Relaxed structures: amorphous C72Si17N11 at 2.659 g/cm³

A learned potential made each cell by melting and quenching, and DFT then relaxed it at 0 K.

A cell of the glass, at a fixed density (C70N10Si17), relaxed in r2SCAN+rVV10:
97
Lattice="9.693 0 0 0 9.693 0 0 0 9.693" pbc="T T T"
C 5.781 8.229 0.115
C 8.162 7.39 0.196
C 9.588 7.714 0.161
C 7.559 0.155 0.416
Si 2.683 7.209 0.381
C 7.882 5.944 0.702
N 6.094 3.48 0.768
Si 0.028 5.255 0.772
C 6.839 2.288 0.9
N 3.952 1.65 1.053
C 0.851 7.03 1.09
C 0.734 2.235 1.29
C 5.459 7.313 1.262
Si 4.395 3.298 1.386
C 0.899 0.8 1.546
C 4.101 7.032 1.631
C 7.296 0.237 1.805
C 6.767 1.542 2.118
Si 6.778 6.081 2.237
Si 3.646 0.472 2.298
C 0.392 3.139 2.427
C 0.404 4.604 2.393
C 0.602 7.094 2.611
Si 6.506 8.53 2.619
C 0.469 0.127 2.775
C 3.827 6.745 3.005
C 3.752 3.792 3.097
N 6.179 4.794 3.217
C 0.469 5.701 3.307
C 0.475 8.326 3.25
N 7.248 7.201 3.439
C 5.148 9.372 3.375
C 9.633 2.475 3.57
C 9.635 1.064 3.724
Si 5.596 1.414 3.664
Si 4.4 5.279 3.799
C 3.53 1.539 3.87
C 3.385 2.932 4.108
Si 3.996 8.161 4.071
Si 7.029 3.904 4.464
C 8.949 3.146 4.745
C 0.386 5.594 4.759
C 0.327 8.216 4.797
C 2.67 9.19 4.834
C 8.986 0.751 4.986
C 2.994 0.863 5.01
N 5.996 2.502 4.98
Si 6.85 6.906 5.099
C 8.801 9.021 5.28
C 9.669 4.351 5.426
C 1.466 8.998 5.432
C 0.442 6.849 5.508
C 3.895 5.357 5.645
C 5.052 7.481 5.566
C 8.699 1.909 5.679
C 3.152 3.047 5.655
N 6.969 5.249 5.655
C 7.676 8.468 5.786
C 2.531 1.739 6.049
C 4.039 6.641 6.231
C 5.339 8.668 6.294
C 3.43 4.253 6.41
C 6.634 9.206 6.443
Si 5.141 2.726 6.522
C 1.222 9.56 6.748
C 9.554 4.233 6.812
C 0.673 7.057 6.872
C 1.737 1.183 7.122
C 8.258 2.127 7.057
Si 6.307 4.606 7.093
C 4.48 9.189 7.205
C 8.52 3.432 7.408
C 3.313 7.143 7.354
C 6.614 0.379 7.538
C 0.628 8.459 7.505
C 1.237 6.007 7.766
C 3.483 8.438 7.796
C 0.639 4.779 7.881
C 7.483 1.372 8.004
N 4.695 1.784 7.984
C 5.207 0.391 8.113
N 7.62 4.151 8.16
Si 3.765 4.858 8.336
N 5.457 5.367 8.395
C 2.591 6.273 8.35
C 1.702 1.677 8.632
C 0.485 8.57 8.897
Si 3.463 2.139 9.158
C 0.621 4.04 9.188
C 3.312 8.82 9.249
C 4.851 9.151 9.343
C 7.383 1.433 9.498
C 0.914 2.719 9.539
Si 6.739 4.755 9.472
N 3.544 3.804 9.629
Si 1.657 0.109 9.651
C 7.25 8.435 9.663

A cell of the glass, at a fixed density (C73N12Si17), relaxed in r2SCAN+rVV10:
102
Lattice="9.8329 0 0 0 9.8329 0 0 0 9.8329" pbc="T T T"
Si 3.764 0.142 0.28
Si 5.919 7.561 0.333
N 4.387 8.351 0.53
C 7.466 9.783 0.5
C 8.668 2.293 0.722
C 1.076 2.976 0.734
N 8.257 5.241 0.678
C 0.267 8.283 0.706
C 6.599 1.081 0.881
C 3.489 2.923 0.923
Si 1.204 6.672 0.915
C 5.203 1.184 1.003
C 7.22 8.551 1.138
C 7.421 2.159 1.311
C 9.646 3.111 1.28
C 2.266 2.994 1.513
C 4.591 2.313 1.747
Si 4.965 5.046 1.69
C 2.633 0.014 1.808
C 6.097 6.393 1.803
N 2.588 6.748 1.99
Si 3.504 8.162 2.014
C 0.132 9.013 1.986
Si 9.048 4.631 2.079
C 1.192 0.028 2.306
N 0.495 5.704 2.3
C 7.725 8.092 2.341
C 5.269 3.337 2.599
C 6.983 6.882 2.744
Si 3.5 1.235 2.923
Si 6.997 2.955 2.88
C 8.931 8.708 2.937
C 2.344 2.811 2.991
C 4.372 4.352 3.324
Si 1.937 5.75 3.291
N 7.914 4.314 3.351
N 4.332 8.003 3.465
C 1.1 0.697 3.592
C 2.89 4.031 3.696
C 1.575 1.963 3.892
N 7.101 1.504 3.966
C 6.6 0.45 4.133
Si 7.025 5.663 4.138
C 9.318 8.942 4.298
C 5.148 5.168 4.418
N 4.094 0.691 4.458
Si 5.139 9.101 4.507
C 0.634 9.648 4.608
Si 4.221 6.805 4.763
C 2.32 6.352 5.141
C 2.654 3.719 5.201
C 1.904 2.319 5.353
C 8.879 8.194 5.465
C 5.083 4.442 5.692
C -0.001 7.131 5.668
Si 2.955 0.735 5.765
C 9.378 5.84 5.807
C 5.321 7.833 5.751
C 1.482 9.219 5.826
C 1.958 4.946 5.922
C 7.862 5.711 5.87
C 1.428 7.491 5.876
C 0.467 4.795 5.996
C 3.844 3.789 6.143
C 0.71 2.357 6.259
C 9.805 3.523 6.334
C 7.486 4.429 6.433
C 7.987 8.486 6.462
C 6.101 4.104 6.559
C 8.423 3.469 6.744
C 8.589 1.033 6.848
C 7.664 9.803 6.859
C 7.912 2.222 7.028
C 0.807 9.669 7.121
C 0.216 1.206 7.156
C 4.253 2.652 7.188
C 2.996 4.574 7.216
C 6.384 0.541 7.28
C 3.997 1.066 7.338
C 6.587 1.957 7.324
C 5.677 2.939 7.273
Si 7.407 6.971 7.321
Si 4.888 8.097 7.438
C 5.117 0.091 7.46
Si 1.669 7.423 7.839
N 3.399 7.439 7.899
C 3.225 3.298 8.176
C 0.6 8.824 8.172
N 8.602 6.342 8.386
N 6.085 7.295 8.433
C 3.11 0.97 8.53
C 0.19 1.773 8.608
C 2.425 2.142 8.618
Si 3.322 5.853 8.566
N 1.672 6.182 9.131
C 1.207 2.39 9.283
C 8.971 1.477 9.44
C 8.439 5.772 9.446
C 9.699 8.974 9.405
C 3.766 3.711 9.545
C 8.597 0.137 9.585
C 4.312 4.928 9.803

A cell of the glass, at a fixed density (C71N10Si17), relaxed in r2SCAN+rVV10:
98
Lattice="9.7195 0 0 0 9.7195 0 0 0 9.7195" pbc="T T T"
C 6.223 5.485 0.234
C 1.833 5.043 0.448
C 3.131 5.566 0.358
C 9.483 0.232 0.573
C 8.985 1.564 0.631
C 1.495 8.482 0.641
C 5.859 7.737 0.682
C 1.227 0.207 0.862
C 3.455 6.838 0.949
C 7.808 3.931 1.053
C 6.493 8.823 1.239
C 7.138 5.115 1.259
C 9.689 6.519 1.283
C 2.602 7.965 1.291
C 1.045 5.631 1.493
C 4.757 7.233 1.532
C 9.442 2.372 1.683
Si 8.294 8.927 1.715
C 8.72 3.522 2.029
C 1.494 0.764 2.162
C 5.526 9.414 2.2
C 9.347 7.467 2.251
C 3.121 8.737 2.392
C 5.202 0.934 2.502
C 0.72 1.87 2.532
C 7.134 5.704 2.516
C 4.538 8.326 2.647
N 4.69 2.002 2.778
C 1.637 5.654 2.781
Si 5.401 6.084 2.913
C 2.395 0.117 2.969
C 8.847 4.156 3.31
N 4.518 4.682 3.26
C 0.269 7.567 3.518
C 7.895 5.218 3.594
C 1.329 6.644 3.692
C 0.794 2.4 3.828
Si 2.927 5.027 3.96
C 4.945 7.546 3.973
Si 8.011 9.373 4.002
Si 4.532 3.128 4.051
C 0.074 3.57 4.209
C 2.327 0.507 4.345
C 9.518 8.448 4.516
C 1.499 1.601 4.749
C 7.437 5.807 4.818
Si 6.673 7.523 4.798
N 7.605 1.007 4.864
C 2.183 6.473 4.911
N 3.162 3.684 5.019
Si 3.585 7.684 5.196
C 2.894 9.405 5.31
N 5.246 2.605 5.533
C 0.329 4.042 5.543
Si 6.834 2.065 5.742
Si 0.804 5.795 6.034
C 1.14 1.79 6.11
Si 9.56 7.864 6.248
Si 6.984 4.955 6.312
Si 4.206 3.768 6.441
C 0.6 3.059 6.489
N 7.502 3.288 6.637
C 6.644 8.137 6.571
C 2.469 9.568 6.61
N 5.288 5.135 6.668
C 1.474 0.766 6.987
C 4.148 7.756 6.983
C 5.448 8.531 7.126
C 7.972 8.329 7.279
N 1.66 5.772 7.552
C 3.059 8.606 7.644
N 7.947 5.411 7.69
Si 1.544 7.478 7.844
N 0.345 3.376 7.882
Si 4.804 6.261 7.915
Si 8.391 3.803 7.992
C 5.176 9.581 8.07
C 8.25 9.468 8.19
C 0.968 0.631 8.337
C 3.398 3.639 8.279
C 6.009 0.951 8.393
Si 1.656 4.33 8.499
C 3.847 9.619 8.471
C 7.443 0.813 8.587
Si 7.902 6.869 8.552
C 5.339 2.133 8.746
C 3.905 2.272 8.762
C 9.583 9.458 8.868
C 3.225 1.088 9.002
C 4.053 4.87 9.032
C 1.819 0.885 9.336
C 6.011 3.262 9.257
C 6.159 6.795 9.305
C 0.553 8.056 9.301
C 7.961 1.815 9.503
C 5.395 4.466 9.502
C 7.43 3.149 9.587
C 9.28 7.03 9.677

A cell of the glass, at a fixed density (C73N12Si17), relaxed in r2SCAN+rVV10:
102
Lattice="9.8329 0 0 0 9.8329 0 0 0 9.8329" pbc="T T T"
C 7.275 0.615 0.249
C 7.232 5.212 0.243
C 9.457 9.504 0.235
Si 0.458 2.806 0.298
Si 5.575 1.375 0.424
C 2.107 9.63 0.433
N 3.927 2.272 0.611
C 9.761 6.264 0.555
C 6.379 3.046 0.729
C 1.298 6.285 0.752
C 3.858 7.074 1.125
N 5.14 7.584 1.079
C 6.986 5.603 1.57
C 9.359 9.198 1.574
C 7.398 0.7 1.769
N 1.634 2.999 1.759
C 9.164 6.63 1.776
C 9.265 2.631 1.862
C 7.734 6.832 1.946
C 1.912 9.728 1.864
Si 3.162 2.246 2.145
C 6.232 3.387 2.087
C 1.657 6.645 2.075
C 7.2 8.082 2.138
C 5.802 8.273 2.131
C 2.974 7.135 2.242
C 5.855 0.942 2.257
C 8.077 9.28 2.328
C 8.349 1.758 2.381
C 0.643 9.431 2.383
C 6.26 4.751 2.468
C 0.565 3.091 2.669
C 5.174 9.483 2.661
C 0.338 6.742 2.802
C 2.831 0.505 2.88
C 5.769 2.322 3.06
C 3.907 9.266 3.154
C 4.379 2.834 3.491
C 5.302 5.197 3.495
C 3.469 7.771 3.472
C 0.218 9.596 3.747
C 8.408 1.373 3.771
C 4.261 4.339 3.807
C 8.546 9.685 3.755
C 0.659 3.454 3.997
C 9.722 6.867 4.123
C 2.195 0.956 4.165
C 2.906 4.716 4.246
Si 5.153 6.892 4.323
C 2.041 3.641 4.396
C 1.046 0.425 4.705
Si 7.818 7.117 4.676
Si 6.757 1.894 4.763
Si 2.573 6.612 4.849
C 7.757 9.044 4.848
C 2.624 2.206 4.939
C 4.059 2.388 4.865
Si 9.293 2.47 5.005
C 0.685 6.724 5.311
N 7.746 3.183 5.443
C 6.948 0.076 5.504
N 4.026 6.747 5.769
C 5.001 2.232 5.915
C 0.615 1.193 5.968
C 1.995 2 6.301
C 8.29 6.206 6.253
C 9.733 6.495 6.494
Si 8.147 4.329 6.66
N 5.82 5.341 6.862
C 4.396 1.342 6.975
C 2.984 1.196 7.079
N 9.655 3.588 7.089
Si 5.657 3.644 7.232
N 2.31 5.353 7.182
Si 4.112 5.749 7.206
C 0.073 0.481 7.259
Si 1.523 3.708 7.27
Si 6.798 9.718 7.279
Si 6.987 6.485 7.483
C 5.177 0.633 7.89
C 8.508 0.591 7.861
C 0.286 6.4 7.896
N 6.507 8.103 7.911
C 2.457 0.351 8.034
N 4.217 3.95 8.076
C 1.058 0.14 8.155
C 7.209 3.457 8.199
C 1.596 6.057 8.168
Si 8.779 2.475 8.299
N 4.306 6.772 8.642
N 1.695 3.318 8.986
C 7.855 6.007 9.017
C 4.592 0.003 9.108
C 9.194 6.3 9.067
C 3.14 0.007 9.232
Si 5.314 8.069 9.151
C 8.345 0.22 9.335
Si 3.344 3.274 9.279
C 2.139 6.224 9.49
C 0.877 9.61 9.524
C 6.871 3.932 9.616
C 3.451 6.572 9.701

A cell of the glass, at a fixed density (C71N10Si17), relaxed in r2SCAN+rVV10:
98
Lattice="9.7195 0 0 0 9.7195 0 0 0 9.7195" pbc="T T T"
C 5.394 2.591 0.057
Si 6.874 7.316 0.182
N 0.105 8.867 0.341
Si 5.239 0.012 0.599
Si 1.327 0.483 0.625
C 1.087 2.433 0.614
N 6.876 8.932 0.722
C 5.134 6.361 0.867
C 2.102 5.085 0.99
N 8.002 6.204 0.952
Si 9.027 2.841 1.059
C 5.274 4.831 1.072
C 1.829 6.456 1.184
C 5.337 1.965 1.318
Si 8.413 9.328 1.375
N 8.501 1.314 1.637
C 1.808 2.779 1.882
C 2.166 4.141 2.027
C 4.762 7.222 2.108
C 4.663 8.649 2.116
N 8.892 3.957 2.3
Si 8.738 5.561 2.345
C 5.239 4.209 2.39
C 1.552 9.477 2.426
C 5.421 2.746 2.494
C 1.588 6.797 2.545
C 1.144 8.124 2.859
C 1.775 2.156 3.167
C 8.521 8.955 3.331
C 1.439 0.742 3.447
Si 8.613 1.172 3.37
C 2.226 4.462 3.4
C 4.588 6.481 3.357
C 4.462 9.276 3.395
C 4.873 5.094 3.491
C 5.696 1.825 3.68
C 1.615 5.718 3.669
C 9.693 8.043 3.787
C 9.158 6.545 3.954
C 4.718 0.783 4.064
C 2.251 3.171 4.129
C 6.915 1.371 4.173
C 7.499 8.775 4.412
C 0.522 5.706 4.634
C 4.17 7.182 4.607
C 4.211 8.56 4.607
C 7.873 6.413 4.68
C 1.131 0.224 4.807
C 4.911 4.616 4.929
C 6.891 0.144 4.975
C 0.653 8.639 5.001
C 7.21 7.528 5.058
C 7.535 5.126 5.232
C 3 2.823 5.287
C 4.58 0.131 5.512
C 6.283 4.584 5.47
C 4.277 3.389 5.555
C 0.254 4.839 5.759
C 1.267 1.088 5.947
C 8.55 4.432 5.999
Si 3.959 5.951 6.02
C 2.546 1.745 6.22
C 6.019 9.677 6.163
C 3.722 0.717 6.643
C 5.071 2.877 6.586
C 6.362 3.671 6.598
Si 6.322 7.784 6.681
C 1.259 4.458 6.781
Si 0.48 8.221 6.798
C 0.168 1.199 6.856
C 7.834 3.536 6.87
C 2.503 5.221 7.044
C 9.178 9.682 7.17
C 5.153 6.436 7.371
C 4.52 1.854 7.54
C 9.64 2.369 7.545
C 0.883 3.456 7.736
Si 6.913 1.035 7.785
C 8.961 7.174 7.777
N 1.792 8.04 7.945
C 8.063 9.356 7.872
C 8.267 2.658 8.007
C 7.678 7.849 8.045
Si 2.749 2.145 8.127
Si 6.09 4.955 8.084
Si 3.104 9.198 8.087
C 2.815 5.419 8.422
N 9.503 6.229 8.585
C 5.415 1.488 8.747
N 2.431 0.705 9.034
Si 4.178 6.761 8.966
C 1.638 3.319 9.087
N 4.313 8.501 9.067
Si 8.183 5.169 9.221
N 8.31 3.443 9.318
C 2.224 4.614 9.396
Si 0.955 7.415 9.441
C 5.426 4.02 9.63

A cell of the glass, at a fixed density (C73N12Si17), relaxed in r2SCAN+rVV10:
102
Lattice="9.8329 0 0 0 9.8329 0 0 0 9.8329" pbc="T T T"
C 2.936 0.963 0.032
Si 2.931 4.416 0.063
C 6.722 5.282 0.244
Si 4.041 9.322 0.404
C 9.415 9.77 0.398
C 4.785 2.429 0.606
N 2.4 8.27 0.703
Si 1.491 0.073 0.801
C 7.196 2.785 0.757
C 3.495 1.913 1.044
C 8.938 7.117 0.965
Si 5.883 6.606 1.089
C 5.953 2.048 1.214
C 8.57 2.168 1.22
C 7.192 4.285 1.206
C 8.638 4.563 1.508
C 9.329 5.79 1.573
C 8.745 9.488 1.742
C 9.265 3.368 1.794
C 8.177 8.093 1.754
C 2.773 2.595 1.953
C 2.927 4.123 2.044
C 0.808 5.765 2.109
C 2.393 7.815 2.081
C 6.928 7.621 2.237
C 4.188 9.46 2.238
C 8.357 1.091 2.269
C 1.473 2.148 2.347
C 1.061 0.833 2.397
C 5.981 1.299 2.43
C 0.694 3.355 2.353
C 1.463 4.526 2.356
C 5.102 5.587 2.429
C 6.278 4.518 2.491
C 1.427 7.003 2.663
C 9.545 0.393 2.859
C 4.04 4.651 2.868
C 3.228 8.643 2.863
C 4.97 0.49 3.017
C 7.198 1.297 3.125
C 5.252 6.54 3.539
C 6.299 7.504 3.504
C 6.592 4.118 3.807
C 0.965 7.422 3.953
N 8.555 5.431 4.203
C 2.928 8.865 4.22
C 7.978 4.322 4.429
C 4.154 4.582 4.389
C 4.924 0.41 4.456
C 7.208 1.232 4.534
C 4.612 6.075 4.649
C 1.63 8.457 4.636
Si 9.177 0.019 4.681
C 5.562 4.079 4.745
Si 9.245 6.804 4.789
C 6.712 7.897 4.77
N 8.093 8.349 5.018
C 3.778 9.622 5.021
C 6.06 0.864 5.214
N 8.463 1.482 5.272
C 0.868 9.285 5.553
Si 8.492 3.194 5.911
C 4.792 6.743 5.862
C 5.891 7.612 5.899
C 5.755 3.967 6.13
Si 3.096 4.066 6.165
N 2.108 5.499 6.547
N 9.187 6.677 6.512
C 1.324 0.156 6.646
C 6.885 3.364 6.768
Si 3.207 9.649 6.758
N 9.739 3.924 6.937
Si 8.215 8.057 6.854
Si 6.127 0.4 6.99
C 4.731 4.322 7.024
N 2.462 2.685 7.071
C 6.332 8.328 7.136
Si 3.539 6.339 7.176
Si 0.494 5.61 7.295
N 4.509 0.816 7.514
C 0.316 0.544 7.629
C 3.225 8.135 7.737
C 8.94 9.454 7.827
C 7.702 0.535 8.003
Si 1.029 3.113 8.018
C 6.571 3.268 8.109
Si 3.527 1.975 8.291
C 5.318 4.034 8.402
Si 5.002 8.134 8.465
C 0.336 1.541 8.582
N 0.631 6.673 8.769
N 7.933 1.478 8.885
C 7.261 2.622 9.12
C 5.798 5.277 9.109
C 3.479 5.984 9.139
Si 2.225 7.288 9.06
C 4.913 6.471 9.23
C 9.255 8.802 9.159
C 4.387 3.267 9.311
N 1.436 4.045 9.293
C 9.483 7.465 9.511
C 9.136 1.357 9.738
